Relaxed crystal structures

Mn3Sn2 (Pnma), relaxed in r2SCAN:
{"group": "Pnma", "cell": {"a": 7.609, "b": 5.597, "c": 8.669}, "sites": [["Mn", "4c", 0.0892, 0.25, 0.1209], ["Mn", "8d", 0.2339, 0.5074, 0.8691], ["Sn", "4c", 0.4019, 0.25, 0.6408], ["Sn", "4c", 0.4388, 0.25, 0.0954]]}
